Relaxed structures: Fm-3m Au(110) on P63/mmc LiO(10-10)

6 cells of Au(110) on 3 of LiO(10-10), with [001] along [1-21-3]; the film is strained by +2.3% and −4.1% in the plane and +1.7% along its normal. The learned potential PET-MAD placed the film on the substrate, for up to three pairs of terminations. DFT then relaxed up to 6 Å on each side of the interface, with the rest of the substrate held and the rest of the film rigid, and the same atoms of each slab alone.

The interface (Au48Li72O72), relaxed in r2SCAN+rVV10:
192
Lattice="3.1005 7.5624 0 -9.3014 0 0 0 0 43.2" pbc="T T F"
Li -4.641 5.667 7.277
Li -1.54 5.667 7.277
Li 1.56 5.667 7.277
O -6.191 4.896 7.998
O -3.091 4.896 7.998
O 0.01 4.896 7.998
O -6.191 6.44 7.992
O -3.09 6.44 7.992
O 0.01 6.44 7.992
Li -7.753 0.038 8.964
Li -4.652 0.038 8.964
Li -1.552 0.038 8.964
Li -7.757 3.739 8.97
Li -4.657 3.739 8.97
Li -1.556 3.739 8.97
O -6.2 1.125 9.713
O -3.1 1.125 9.713
O 0.001 1.125 9.713
O -6.201 2.65 9.712
O -3.101 2.65 9.712
O 0 2.65 9.712
Li -6.198 5.669 9.782
Li -3.098 5.669 9.782
Li 0.003 5.669 9.782
Li -7.75 1.89 10.611
Li -4.65 1.89 10.611
Li -1.549 1.89 10.611
O -4.648 4.907 10.655
O -1.548 4.907 10.655
O 1.553 4.907 10.655
O -4.649 6.433 10.652
O -1.548 6.433 10.652
O 1.552 6.433 10.652
Li -6.2 0.026 11.536
Li -3.1 0.026 11.536
Li 0.001 0.026 11.536
Li -6.204 3.757 11.541
Li -3.103 3.757 11.541
Li -0.003 3.757 11.541
O -7.751 1.121 12.425
O -4.651 1.121 12.425
O -1.55 1.121 12.425
O -7.751 2.66 12.425
O -4.651 2.66 12.425
O -1.55 2.66 12.425
Li -4.651 5.672 12.425
Li -1.55 5.672 12.425
Li 1.55 5.672 12.425
Li -6.201 1.891 13.32
Li -3.1 1.891 13.32
Li 0 1.891 13.32
O -6.201 4.902 13.32
O -3.1 4.902 13.32
O 0 4.902 13.32
O -6.201 6.441 13.32
O -3.1 6.441 13.32
O 0 6.441 13.32
Li -7.751 0 14.215
Li -4.651 0 14.215
Li -1.55 0 14.215
Li -4.651 3.781 14.215
Li -1.55 3.781 14.215
Li 1.55 3.781 14.215
O -6.201 1.121 15.11
O -3.1 1.121 15.11
O 0 1.121 15.11
O -6.201 2.66 15.11
O -3.1 2.66 15.11
O 0 2.66 15.11
Li -6.201 5.672 15.11
Li -3.1 5.672 15.11
Li 0 5.672 15.11
Li -7.751 1.891 16.005
Li -4.651 1.891 16.005
Li -1.55 1.891 16.005
O -4.651 4.902 16.005
O -1.55 4.902 16.005
O 1.55 4.902 16.005
O -4.651 6.441 16.005
O -1.55 6.441 16.005
O 1.55 6.441 16.005
Li -6.201 0 16.9
Li -3.1 0 16.9
Li 0 0 16.9
Li -6.201 3.781 16.9
Li -3.1 3.781 16.9
Li 0 3.781 16.9
O -7.751 1.121 17.795
O -4.651 1.121 17.795
O -1.55 1.121 17.795
O -7.751 2.66 17.795
O -4.651 2.66 17.795
O -1.55 2.66 17.795
Li -4.651 5.672 17.795
Li -1.55 5.672 17.795
Li 1.55 5.672 17.795
Li -6.203 1.89 18.681
Li -3.101 1.891 18.683
Li 0.002 1.892 18.681
O -6.2 4.91 18.705
O -3.102 4.909 18.692
O 0.002 4.909 18.692
O -6.202 6.435 18.704
O -3.103 6.436 18.692
O 0.001 6.435 18.692
Li -7.743 3.794 19.593
Li -4.657 3.8 19.594
Li -1.551 3.805 19.583
Li -1.551 7.54 19.583
Li 1.556 7.546 19.594
Li -4.66 7.552 19.593
O -6.216 1.126 20.454
O -3.093 1.127 20.466
O 0.003 1.128 20.472
O -6.206 2.655 20.471
O -3.109 2.657 20.466
O 0.014 2.657 20.454
Li -6.202 5.673 20.534
Li -3.111 5.676 20.498
Li 0.009 5.67 20.498
Li -4.662 1.879 21.322
Li -1.541 1.905 21.321
Li -7.752 1.892 21.355
O -4.645 4.911 21.43
O -1.549 4.917 21.387
O 1.549 4.918 21.43
O -4.651 6.429 21.431
O -1.553 6.43 21.388
O 1.543 6.436 21.429
Li -6.197 3.825 22.23
Li -3.076 3.894 22.177
Li -0.011 3.869 22.167
Li -6.207 7.522 22.23
Li -3.092 7.478 22.168
Li -0.026 7.453 22.177
O -4.675 1.072 23.049
O -1.529 2.713 23.048
O -7.783 1.132 23.161
O -1.502 1.188 23.176
O -4.701 2.596 23.178
O -7.722 2.653 23.16
Li -3.102 1.892 23.734
Li -6.213 1.703 23.995
Li 0.009 2.083 23.994
Au -7.029 3.851 25.635
Au -0.277 5.078 25.635
Au -2.825 6.277 25.634
Au -5.375 7.502 25.635
Au -1.775 1.163 25.831
Au -4.427 2.628 25.83
Au -6.484 1.26 27.047
Au 0.279 2.535 27.047
Au -4.916 5.09 27.041
Au 1.813 6.265 27.042
Au -2.283 3.797 27.052
Au -0.821 7.56 27.052
Au -8.542 0.016 28.574
Au -1.817 1.271 28.62
Au -4.395 2.531 28.619
Au -6.971 3.785 28.575
Au -0.256 5.06 28.592
Au -2.854 6.304 28.591
Au -3.887 0.001 30.038
Au -6.472 1.265 30.036
Au 0.258 2.54 30.036
Au -2.327 3.804 30.038
Au -4.92 5.057 30.031
Au 1.807 6.311 30.031
Au -8.533 0.012 31.542
Au -1.816 1.272 31.542
Au -4.399 2.533 31.542
Au -6.983 3.793 31.542
Au -0.266 5.054 31.542
Au -2.849 6.314 31.542
Au -3.883 0.009 32.996
Au -6.467 1.27 32.996
Au 0.251 2.53 32.996
Au -2.333 3.791 32.996
Au -4.917 5.051 32.996
Au 1.801 6.311 32.996
Au -8.532 0.006 34.576
Au -1.814 1.267 34.576
Au -4.398 2.527 34.576
Au -6.982 3.787 34.576
Au -0.264 5.048 34.576
Au -2.848 6.308 34.576
Au -3.877 0.005 35.898
Au -6.461 1.266 35.898
Au 0.257 2.526 35.898
Au -2.327 3.787 35.898
Au -4.91 5.047 35.898
Au 1.807 6.307 35.898

The strained slab of Fm-3m Au(110) alone (Au48), relaxed in r2SCAN+rVV10:
48
Lattice="3.1005 7.5624 0 -9.3014 0 0 0 0 24" pbc="T T F"
Au -8.533 0.014 6.923
Au -1.815 1.274 6.923
Au -4.399 2.534 6.923
Au -6.983 3.795 6.923
Au -0.265 5.055 6.923
Au -2.849 6.316 6.923
Au -3.883 0.014 8.248
Au -6.467 1.275 8.248
Au 0.251 2.535 8.248
Au -2.333 3.796 8.248
Au -4.916 5.056 8.248
Au 1.801 6.316 8.248
Au -8.535 0.016 9.809
Au -1.817 1.276 9.809
Au -4.401 2.536 9.809
Au -6.984 3.797 9.809
Au -0.267 5.057 9.809
Au -2.851 6.318 9.809
Au -3.884 0.016 11.24
Au -6.468 1.277 11.24
Au 0.249 2.537 11.24
Au -2.334 3.797 11.24
Au -4.918 5.058 11.24
Au 1.8 6.318 11.24
Au -8.536 0.016 12.753
Au -1.818 1.277 12.753
Au -4.402 2.537 12.753
Au -6.985 3.798 12.753
Au -0.268 5.058 12.753
Au -2.851 6.318 12.753
Au -3.885 0.014 14.207
Au -6.469 1.274 14.207
Au 0.249 2.534 14.207
Au -2.335 3.795 14.207
Au -4.919 5.055 14.207
Au 1.799 6.316 14.207
Au -8.534 0.011 15.787
Au -1.817 1.271 15.787
Au -4.4 2.531 15.787
Au -6.984 3.792 15.787
Au -0.266 5.052 15.787
Au -2.85 6.313 15.787
Au -3.879 0.01 17.109
Au -6.463 1.27 17.109
Au 0.255 2.53 17.109
Au -2.329 3.791 17.109
Au -4.913 5.051 17.109
Au 1.805 6.312 17.109
